Relaxed structures from a DFT study of cyclo[CH2CH2CH2CH2CH2CH] adsorbed on Si-terminated Mo3Si(110)

They can include metastable forms and reference structures, such as a clean host or a free molecule. Learned potentials proposed many of the starting structures, and made any amorphous part.

A slab (C6H11Mo48Si24), relaxed in rev-vdW-DF2 with the first 32 atoms held:
89
Lattice="11.9807 0 0 -3.9936 11.2955 0 0 0 25" pbc="T T F"
Si 5.99 0 6
Si 9.984 1.412 6
Si 1.997 2.824 6
Si 5.99 4.236 6
Si -1.997 5.648 6
Si 1.997 7.06 6
Si 5.99 8.472 6
Si -1.997 9.884 6
Mo 0.499 0.706 6.865
Mo 3.494 0.706 6.865
Mo -0.499 3.53 6.865
Mo 8.486 3.53 6.865
Mo 4.493 6.354 6.865
Mo 7.488 6.354 6.865
Mo 0.499 9.178 6.865
Mo 3.494 9.178 6.865
Mo 7.987 0.706 7.729
Mo 5.99 2.118 7.729
Mo 3.994 3.53 7.729
Mo 1.997 4.942 7.729
Mo 0 6.354 7.729
Mo -1.997 7.766 7.729
Mo 7.987 9.178 7.729
Mo 5.99 10.589 7.729
Mo 1.498 2.118 8.594
Mo 10.483 2.118 8.594
Mo 6.489 4.942 8.594
Mo 9.485 4.942 8.594
Mo 2.496 7.766 8.594
Mo 5.491 7.766 8.594
Mo -1.498 10.589 8.594
Mo 1.498 10.589 8.594
Si 0.008 0.012 9.437
Si 7.996 2.833 9.443
Si -0.015 4.223 9.437
Si 4 5.662 9.434
Si 7.981 7.05 9.431
Si 0.007 8.484 9.435
Si 3.987 9.866 9.438
Si 3.994 1.412 9.454
Mo 9.426 0.621 10.315
Mo 6.554 0.779 10.309
Mo 2.544 3.613 10.304
Mo 1.429 6.272 10.316
Mo -1.441 6.44 10.318
Mo -2.556 9.094 10.322
Mo 6.553 9.261 10.319
Mo 5.45 3.467 10.353
Mo 6.001 6.357 11.14
Mo 1.991 0.702 11.162
Mo 0 2.118 11.161
Mo 9.979 3.531 11.162
Mo 7.987 4.951 11.15
Mo 3.995 7.759 11.159
Mo 1.995 9.172 11.157
Mo -0.003 10.582 11.161
Mo 4.445 2.046 12.063
Mo 7.531 2.188 12.103
Mo 0.452 4.874 12.106
Mo 3.538 5 12.063
Mo 8.439 7.699 12.109
Mo -0.454 7.828 12.107
Mo 4.442 10.515 12.095
Mo 7.531 10.648 12.112
Si 6.037 0.061 12.68
Si 9.938 1.34 12.676
Si 2.049 2.89 12.684
Si -1.951 5.709 12.686
Si 1.955 6.988 12.683
Si 6.032 8.53 12.687
Si -2.044 9.817 12.692
Si 5.991 4.254 12.833
H 7.533 2.273 14.353
H 4.8 2.194 14.668
C 6.166 4.688 14.732
H 6.142 5.793 14.722
H 8.346 4.597 14.751
H 4.021 4.476 15.116
C 7.49 4.209 15.329
C 7.545 2.688 15.402
C 4.984 4.153 15.556
C 5.011 2.629 15.67
H 8.502 2.338 15.822
H 6.377 0.991 16.084
C 6.359 2.091 16.16
H 4.197 2.275 16.324
H 7.591 4.617 16.355
H 5.027 4.601 16.568
H 6.481 2.334 17.232

A slab (C6H11Mo48Si24), relaxed in rev-vdW-DF2 with the first 32 atoms held:
89
Lattice="11.9807 0 0 -3.9936 11.2955 0 0 0 25" pbc="T T F"
Si 5.99 0 6
Si 9.984 1.412 6
Si 1.997 2.824 6
Si 5.99 4.236 6
Si -1.997 5.648 6
Si 1.997 7.06 6
Si 5.99 8.472 6
Si -1.997 9.884 6
Mo 0.499 0.706 6.865
Mo 3.494 0.706 6.865
Mo -0.499 3.53 6.865
Mo 8.486 3.53 6.865
Mo 4.493 6.354 6.865
Mo 7.488 6.354 6.865
Mo 0.499 9.178 6.865
Mo 3.494 9.178 6.865
Mo 7.987 0.706 7.729
Mo 5.99 2.118 7.729
Mo 3.994 3.53 7.729
Mo 1.997 4.942 7.729
Mo 0 6.354 7.729
Mo -1.997 7.766 7.729
Mo 7.987 9.178 7.729
Mo 5.99 10.589 7.729
Mo 1.498 2.118 8.594
Mo 10.483 2.118 8.594
Mo 6.489 4.942 8.594
Mo 9.485 4.942 8.594
Mo 2.496 7.766 8.594
Mo 5.491 7.766 8.594
Mo -1.498 10.589 8.594
Mo 1.498 10.589 8.594
Si 3.984 1.401 9.435
Si 7.994 2.842 9.437
Si -0.008 4.224 9.437
Si 4 5.657 9.431
Si 7.981 7.048 9.443
Si 0.014 8.484 9.438
Si 3.982 9.872 9.434
Si 0 -0.001 9.454
Mo 9.422 0.632 10.305
Mo 6.544 0.798 10.316
Mo 5.428 3.447 10.318
Mo 2.555 3.615 10.322
Mo 1.44 6.267 10.319
Mo -1.437 6.437 10.315
Mo -2.544 9.093 10.309
Mo 6.534 9.237 10.353
Mo 5.981 6.35 11.15
Mo 3.994 7.754 11.14
Mo 2.002 0.711 11.161
Mo 0.002 2.125 11.162
Mo 9.984 3.53 11.161
Mo 7.984 4.946 11.162
Mo 2.004 9.178 11.159
Mo 0.004 10.593 11.158
Mo 4.45 2.054 12.107
Mo 7.536 2.185 12.106
Mo 0.459 4.882 12.112
Mo 3.542 5.009 12.109
Mo 8.434 7.703 12.103
Mo -0.446 7.837 12.096
Mo 4.454 10.529 12.064
Mo 7.538 10.657 12.063
Si 6.044 0.063 12.683
Si 9.939 1.341 12.685
Si 2.044 2.89 12.692
Si 5.947 4.172 12.686
Si -1.944 5.714 12.676
Si 1.956 7.001 12.687
Si -2.04 9.818 12.681
Si 5.973 8.465 12.836
H 8.341 7.649 14.366
H 6.41 6.111 14.736
H 4.56 7.804 14.716
C 5.613 8.141 14.733
H 7.53 10.239 14.702
H 5.114 10.234 15.134
C 6.494 7.04 15.324
C 7.949 7.483 15.41
C 5.729 9.425 15.57
C 7.178 9.893 15.7
H 8.591 6.688 15.82
H -2.815 9.129 16.138
C 8.118 8.787 16.19
H 6.135 6.801 16.345
H 7.244 10.773 16.361
H 5.313 9.228 16.578
H 7.91 8.578 17.256

A slab (C6H11Mo48Si24), relaxed in rev-vdW-DF2 with the first 32 atoms held:
89
Lattice="11.9807 0 0 -3.9936 11.2955 0 0 0 25" pbc="T T F"
Si 5.99 0 6
Si 9.984 1.412 6
Si 1.997 2.824 6
Si 5.99 4.236 6
Si -1.997 5.648 6
Si 1.997 7.06 6
Si 5.99 8.472 6
Si -1.997 9.884 6
Mo 0.499 0.706 6.865
Mo 3.494 0.706 6.865
Mo -0.499 3.53 6.865
Mo 8.486 3.53 6.865
Mo 4.493 6.354 6.865
Mo 7.488 6.354 6.865
Mo 0.499 9.178 6.865
Mo 3.494 9.178 6.865
Mo 7.987 0.706 7.729
Mo 5.99 2.118 7.729
Mo 3.994 3.53 7.729
Mo 1.997 4.942 7.729
Mo 0 6.354 7.729
Mo -1.997 7.766 7.729
Mo 7.987 9.178 7.729
Mo 5.99 10.589 7.729
Mo 1.498 2.118 8.594
Mo 10.483 2.118 8.594
Mo 6.489 4.942 8.594
Mo 9.485 4.942 8.594
Mo 2.496 7.766 8.594
Mo 5.491 7.766 8.594
Mo -1.498 10.589 8.594
Mo 1.498 10.589 8.594
Si 0.011 0.012 9.433
Si 3.993 1.413 9.45
Si 7.998 2.837 9.434
Si -0.013 4.224 9.437
Si 4 5.66 9.443
Si 7.981 7.049 9.434
Si 0.008 8.484 9.437
Si 3.987 9.866 9.437
Mo 9.429 0.616 10.316
Mo 6.556 0.779 10.306
Mo 2.545 3.618 10.309
Mo 1.437 6.272 10.319
Mo -1.439 6.44 10.319
Mo -2.556 9.091 10.322
Mo 6.553 9.262 10.312
Mo 5.446 3.47 10.355
Mo 7.984 4.953 11.149
Mo 1.99 0.699 11.157
Mo -0.003 2.117 11.158
Mo 9.977 3.531 11.159
Mo 5.999 6.359 11.152
Mo 3.997 7.763 11.159
Mo 1.997 9.177 11.163
Mo -0.001 10.581 11.161
Mo 4.43 2.032 12.046
Mo 7.531 2.182 12.06
Mo 0.449 4.868 12.099
Mo 3.54 4.998 12.108
Mo 8.439 7.699 12.114
Mo -0.456 7.824 12.112
Mo 4.443 10.523 12.108
Mo 7.533 10.655 12.104
Si 6.035 0.076 12.69
Si 9.932 1.349 12.682
Si 2.044 2.882 12.681
Si -1.953 5.706 12.686
Si 1.952 6.991 12.685
Si 6.036 8.547 12.674
Si -2.044 9.815 12.691
Si 5.987 4.25 12.829
H 3.583 4.85 14.544
H 5.135 6.848 14.506
H 7.478 6.093 14.736
C 6.305 4.254 14.759
H 7.174 3.57 14.854
H 4.792 2.699 14.998
C 6.694 5.616 15.354
C 5.108 3.638 15.493
C 5.502 6.562 15.51
C 3.938 4.61 15.583
H 5.823 7.493 16.006
H 3.069 4.141 16.072
H 7.15 5.443 16.348
C 4.338 5.916 16.261
H 3.481 6.608 16.303
H 5.416 3.356 16.519
H 4.631 5.706 17.306

A slab (C6H11Mo48Si24), relaxed in rev-vdW-DF2 with the first 32 atoms held:
89
Lattice="11.9807 0 0 -3.9936 11.2955 0 0 0 25" pbc="T T F"
Si 5.99 0 6
Si 9.984 1.412 6
Si 1.997 2.824 6
Si 5.99 4.236 6
Si -1.997 5.648 6
Si 1.997 7.06 6
Si 5.99 8.472 6
Si -1.997 9.884 6
Mo 0.499 0.706 6.865
Mo 3.494 0.706 6.865
Mo -0.499 3.53 6.865
Mo 8.486 3.53 6.865
Mo 4.493 6.354 6.865
Mo 7.488 6.354 6.865
Mo 0.499 9.178 6.865
Mo 3.494 9.178 6.865
Mo 7.987 0.706 7.729
Mo 5.99 2.118 7.729
Mo 3.994 3.53 7.729
Mo 1.997 4.942 7.729
Mo 0 6.354 7.729
Mo -1.997 7.766 7.729
Mo 7.987 9.178 7.729
Mo 5.99 10.589 7.729
Mo 1.498 2.118 8.594
Mo 10.483 2.118 8.594
Mo 6.489 4.942 8.594
Mo 9.485 4.942 8.594
Mo 2.496 7.766 8.594
Mo 5.491 7.766 8.594
Mo -1.498 10.589 8.594
Mo 1.498 10.589 8.594
Si 0.008 0.015 9.435
Si 3.987 1.403 9.434
Si 7.994 2.837 9.436
Si -0.007 4.218 9.438
Si 4.004 5.659 9.436
Si 0.011 8.481 9.438
Si 3.98 9.872 9.436
Si 7.987 7.059 9.45
Mo 9.417 0.625 10.316
Mo 6.547 0.792 10.319
Mo 5.431 3.444 10.323
Mo 2.559 3.612 10.317
Mo 1.441 6.266 10.316
Mo -1.43 6.426 10.309
Mo 6.538 9.263 10.305
Mo -2.536 9.113 10.354
Mo 0 10.6 11.143
Mo 2.005 0.709 11.15
Mo -0.001 2.113 11.16
Mo 9.982 3.529 11.162
Mo 7.985 4.936 11.162
Mo 5.984 6.35 11.162
Mo 3.995 7.766 11.161
Mo 1.992 9.179 11.157
Mo 4.444 2.049 12.113
Mo 7.532 2.179 12.108
Mo 0.448 4.871 12.103
Mo 3.538 4.998 12.109
Mo 8.428 7.685 12.05
Mo -0.45 7.828 12.081
Mo 4.447 10.523 12.105
Mo 7.53 10.65 12.07
Si 6.034 0.058 12.685
Si 9.941 1.344 12.684
Si 2.035 2.888 12.683
Si 5.943 4.167 12.692
Si -1.952 5.722 12.69
Si 1.955 6.99 12.677
Si 6.044 8.538 12.687
Si -2.017 9.904 12.823
H 0.464 9.521 14.52
H -0.573 8.072 14.649
C -1.639 9.985 14.722
H 3.387 0.587 14.757
C -0.422 9.108 15.038
H 1.653 0.719 15.09
H -2.537 9.529 15.186
C 2.544 0.098 15.288
C -0.132 9.049 16.543
H 0.967 10.907 16.634
H 0.76 8.43 16.731
C 2.851 0.06 16.791
H -0.978 8.561 17.059
C 0.064 10.464 17.096
H 3.026 1.083 17.162
H -2.027 10.968 17.329
H 0.25 10.43 18.181

A slab (C6H11Mo48Si24), relaxed in rev-vdW-DF2 with the first 32 atoms held:
89
Lattice="11.9807 0 0 -3.9936 11.2955 0 0 0 25" pbc="T T F"
Si 5.99 0 6
Si 9.984 1.412 6
Si 1.997 2.824 6
Si 5.99 4.236 6
Si -1.997 5.648 6
Si 1.997 7.06 6
Si 5.99 8.472 6
Si -1.997 9.884 6
Mo 0.499 0.706 6.865
Mo 3.494 0.706 6.865
Mo -0.499 3.53 6.865
Mo 8.486 3.53 6.865
Mo 4.493 6.354 6.865
Mo 7.488 6.354 6.865
Mo 0.499 9.178 6.865
Mo 3.494 9.178 6.865
Mo 7.987 0.706 7.729
Mo 5.99 2.118 7.729
Mo 3.994 3.53 7.729
Mo 1.997 4.942 7.729
Mo 0 6.354 7.729
Mo -1.997 7.766 7.729
Mo 7.987 9.178 7.729
Mo 5.99 10.589 7.729
Mo 1.498 2.118 8.594
Mo 10.483 2.118 8.594
Mo 6.489 4.942 8.594
Mo 9.485 4.942 8.594
Mo 2.496 7.766 8.594
Mo 5.491 7.766 8.594
Mo -1.498 10.589 8.594
Mo 1.498 10.589 8.594
Si 0.012 0.012 9.436
Si 8 2.838 9.433
Si -0.014 4.225 9.437
Si 4.002 5.663 9.435
Si 7.981 7.051 9.437
Si 0.007 8.486 9.437
Si 3.988 9.866 9.437
Si 3.994 1.414 9.451
Mo 9.43 0.617 10.316
Mo 6.554 0.779 10.304
Mo 2.545 3.617 10.306
Mo 1.431 6.273 10.316
Mo -1.442 6.442 10.316
Mo -2.557 9.091 10.326
Mo 6.554 9.26 10.313
Mo 5.45 3.471 10.363
Mo 5.999 6.355 11.15
Mo 1.991 0.703 11.162
Mo 0.001 2.119 11.161
Mo 9.98 3.531 11.158
Mo 7.984 4.952 11.152
Mo 3.994 7.762 11.156
Mo 1.996 9.178 11.162
Mo -0.002 10.584 11.163
Mo 4.431 2.036 12.049
Mo 7.53 2.181 12.057
Mo 0.459 4.874 12.106
Mo 3.544 4.996 12.075
Mo 8.43 7.693 12.124
Mo -0.454 7.827 12.107
Mo 4.439 10.53 12.107
Mo 7.532 10.657 12.105
Si 6.032 0.077 12.689
Si 9.932 1.352 12.682
Si 2.05 2.889 12.688
Si -1.942 5.705 12.676
Si 1.957 6.992 12.682
Si 6.022 8.553 12.668
Si -2.048 9.812 12.694
Si 6 4.255 12.858
H 7.507 6.736 14.374
H 4.861 6.707 14.531
C 6.205 4.227 14.807
H 8.379 4.453 14.774
H 6.219 3.133 14.98
H 4.047 4.425 15.112
C 7.514 4.814 15.359
C 7.512 6.341 15.416
C 4.988 4.807 15.55
C 4.987 6.336 15.565
H 8.444 6.705 15.879
H 4.118 6.708 16.133
C 6.288 6.892 16.15
H 6.286 7.995 16.11
H 7.654 4.425 16.388
H 5.013 4.437 16.594
H 6.355 6.615 17.218
